Relaxed surfaces of Mg2Ag3In3S8 (R-3m)

Miller indices refer to the conventional cell with roughly a = 7.6 Å, c = 18.6 Å. A slab's termination, or an adsorbate's site, needn't be the most stable one. Unless it was free, the lattice is the bulk crystal's, which may come from another functional.

A (01-12) slab (6 Ag, 6 In, 4 Mg and 16 S atoms), relaxed in r2SCAN with the first 16 atoms held:
32
Lattice="7.5634 0 0 0 7.6466 0 0 0 22.5744" pbc="T T F"
Ag 1.891 1.953 9.934
Ag 5.673 1.953 9.934
S 3.782 3.93 9.939
In 1.891 5.776 9.934
In 5.673 5.776 9.934
S 0 7.623 9.93
S 3.782 7.597 9.871
S 0 3.956 9.997
Mg 0 0.083 12.623
Ag 3.782 0.083 12.623
In 0 3.906 12.623
Mg 3.782 3.906 12.623
S 1.862 5.781 12.577
S 5.702 5.781 12.577
S 1.862 2.031 12.668
S 5.702 2.031 12.668
S 5.612 1.59 6.96
S 1.933 2.226 7.142
Ag 0.127 3.994 7.146
S 1.826 6.145 7.174
S 5.572 5.452 7.264
In 3.899 7.499 7.311
Mg 0.267 0.46 7.482
Mg 4.035 3.488 7.487
S 3.778 3.913 15.127
S 7.559 0.414 15.197
In 1.976 2.064 15.243
In 5.584 2.073 15.245
Ag 3.785 6.28 15.307
S 0 3.629 15.48
Ag 7.547 5.88 15.857
S 3.783 0.739 16.363

A (11-20) slab (9 Ag, 9 In, 6 Mg and 24 S atoms), relaxed in r2SCAN with the first 24 atoms held:
48
Lattice="7.6466 0 0 0.1655 10.754 0 0 0 25.8032" pbc="T T F"
S 5.771 0.046 11.04
Ag 1.953 2.688 11.011
In 5.776 2.688 11.011
S 5.781 5.331 10.982
S 2.031 5.423 10.982
In 2.036 8.065 11.011
Ag 5.859 8.065 11.011
S 2.041 10.708 11.04
In 0 0 12.902
Mg 3.823 0 12.902
S 7.597 2.625 12.902
S 3.93 2.693 12.902
Ag 0.083 5.377 12.902
Mg 3.906 5.377 12.902
S 0.215 8.129 12.902
S 3.882 8.061 12.902
S 5.771 0.046 14.763
Ag 1.953 2.688 14.792
In 5.776 2.688 14.792
S 5.781 5.331 14.821
S 2.031 5.423 14.821
In 2.036 8.065 14.792
Ag 5.859 8.065 14.792
S 2.041 10.708 14.763
S 6.432 0.29 7.012
S 5.986 5.108 7.241
In 5.942 2.642 7.552
Ag 5.362 9.148 7.927
S 3.562 7.837 8.835
S 3.889 2.8 9.047
In 4.148 5.434 9.05
S 7.728 8.078 9.204
Mg 7.723 10.681 9.223
Ag 3.705 0.226 9.265
S 0.097 2.724 9.293
Mg 7.609 5.503 9.269
Ag 3.705 0.226 16.538
S 0.097 2.724 16.511
Mg 7.609 5.503 16.534
S 7.728 8.078 16.599
Mg 7.723 10.681 16.58
S 3.889 2.8 16.757
In 4.148 5.434 16.753
S 3.562 7.837 16.968
Ag 5.362 9.148 17.876
In 5.942 2.642 18.251
S 5.986 5.108 18.562
S 6.432 0.29 18.791

A (11-26) slab (15 Ag, 15 In, 10 Mg and 40 S atoms), relaxed in r2SCAN with the first 24 atoms held:
80
Lattice="10.7553 0 0 -5.3188 11.9719 0 0 0 26.5618" pbc="T T F"
S 2.635 9.551 12.03
S -0.134 3.506 12.116
Ag 2.601 3.545 12.092
In 7.978 3.545 12.092
S 5.336 3.583 12.067
Mg -0.059 9.53 12.092
Mg 5.319 9.53 12.092
S -2.753 9.51 12.153
S 8.013 1.171 13.214
In -0.118 1.142 13.299
Ag 5.26 1.142 13.299
In -2.777 7.128 13.299
S -0.134 7.144 13.342
Ag 2.601 7.128 13.299
S 5.336 7.112 13.256
S 2.507 1.114 13.385
S 7.954 4.747 14.445
Mg -0.118 4.726 14.507
Mg 5.26 4.726 14.507
In -2.777 10.712 14.507
S -0.134 10.673 14.531
Ag 2.601 10.712 14.507
S 5.336 10.751 14.483
S 2.566 4.705 14.569
S 7.656 6.525 6.86
Ag -2.459 8.797 6.921
S 2.924 6.978 7.263
S -2.059 11.072 7.482
Mg 5.363 6.798 7.659
Ag 7.79 4.208 8.071
S 2.46 10.739 8.47
S 5.179 4.49 8.573
S -0.063 4.671 8.55
In 2.486 4.87 8.603
In -0.011 10.594 8.674
Mg -1.553 6.626 8.795
Ag -3.709 10.115 9.107
In 2.704 8.37 9.426
S 2.478 2.466 9.532
S 8.057 2.324 9.743
S 5.349 8.36 9.687
Mg -0.083 2.497 9.844
S -0.002 8.336 9.764
Mg 4.966 2.409 9.937
S 5.249 0.025 10.8
In 5.373 5.921 10.838
S 2.804 6.126 10.848
In 2.712 11.916 10.83
Ag 2.586 0.103 10.881
S 7.937 5.927 10.944
S 5.361 11.939 10.888
Ag 0.167 5.852 11.057
Ag 4.828 8.439 15.319
S -0.059 2.316 15.634
S 5.164 2.385 15.733
In 2.552 2.314 15.759
S -2.75 8.274 15.763
S 2.385 8.225 15.87
In -0.207 8.4 15.949
Ag 8.134 2.897 16.25
S 7.9 0.209 16.779
In 2.507 5.81 16.828
S -0.037 5.866 16.875
S 5.047 5.908 16.879
S -2.794 11.968 16.931
Ag 7.98 5.908 16.992
Mg -0.133 11.953 17.058
Mg 10.538 0.092 17.161
Ag 6.146 8.092 17.669
In 2.555 9.824 17.846
In 5.141 3.482 18.066
Ag -0.337 3.766 18.195
S 0.128 9.672 18.179
S 2.64 3.634 18.251
S 4.86 9.954 18.576
S 7.492 4.071 18.678
In 7.841 1.566 19.013
Ag 2.077 1.261 19.104
S 5.408 1.221 19.325
S -0.484 1.575 19.351

A (12-32) slab (15 Ag, 15 In, 10 Mg and 40 S atoms), relaxed in r2SCAN with the first 32 atoms held:
80
Lattice="10.7553 0 0 5.2012 12.076 0 0 0 27.6173" pbc="T T F"
S 10.772 3.549 11.993
In 2.659 3.592 12.009
S 5.302 3.635 12.025
Ag 8.037 3.592 12.009
Mg 5.26 9.63 12.009
S 7.954 9.568 12.029
Mg 10.638 9.63 12.009
S 13.321 9.691 11.989
S 2.695 5.914 13.234
In 5.319 5.999 13.206
Ag 10.696 5.999 13.206
S 7.943 6.085 13.178
Ag 7.919 12.037 13.206
S 10.654 12.012 13.245
In 13.297 12.037 13.206
S 15.94 12.062 13.167
S 8.072 2.307 14.424
S 2.683 2.43 14.383
Mg 5.378 2.369 14.403
Mg 10.755 2.369 14.403
S 5.336 8.364 14.387
In 7.978 8.407 14.403
S 10.621 8.449 14.42
Ag 13.356 8.407 14.403
In 2.659 4.776 15.6
S 5.302 4.801 15.562
Ag 8.037 4.776 15.6
S 10.772 4.751 15.639
S 8.013 10.729 15.629
Ag 5.26 10.814 15.6
In 10.638 10.814 15.6
S 13.262 10.899 15.572
S 8.104 0.213 7.332
S 2.659 0.079 7.382
Mg 10.762 0.262 7.658
Mg 5.321 0.341 7.78
S 5.119 2.753 8.178
Ag 7.965 2.527 8.406
S 10.887 2.589 8.44
In 2.67 2.389 8.567
S 8.011 4.863 9.494
S 10.758 10.804 9.598
S 5.088 10.874 9.638
Ag 7.966 10.872 9.645
In 13.261 11.12 9.613
S 2.623 4.882 9.7
Mg 5.393 4.74 9.78
Mg 10.635 4.85 9.867
Ag 5.374 1.172 10.742
S 10.507 7.247 10.7
In 10.76 1.205 10.847
S 5.423 7.188 10.77
S 8.149 1.21 10.942
S 2.622 1.271 10.887
In 7.998 7.103 10.857
Ag 13.264 7.244 10.886
S 10.833 1.189 16.648
Ag 2.76 1.146 16.739
S 5.485 1.181 16.707
In 8.145 1.172 16.705
Mg 5.248 7.168 16.739
S 8.009 7.116 16.766
S 13.354 7.102 16.774
Mg 10.685 7.173 16.822
Ag 5.235 3.373 17.947
In 10.743 3.458 17.877
S 5.366 9.476 17.88
S 10.45 9.551 17.92
In 7.898 9.364 18.045
S 2.551 3.588 18.13
Ag 7.567 5.003 18.403
S 8.466 2.746 18.676
S 5.258 5.824 19.035
S 10.781 5.785 19.107
In 2.618 5.993 19.085
Ag 12.148 9.012 19.494
In 5.281 8.153 19.997
Ag 9.064 7.065 20.11
S 7.574 8.856 20.609
S 13.724 7.823 20.854
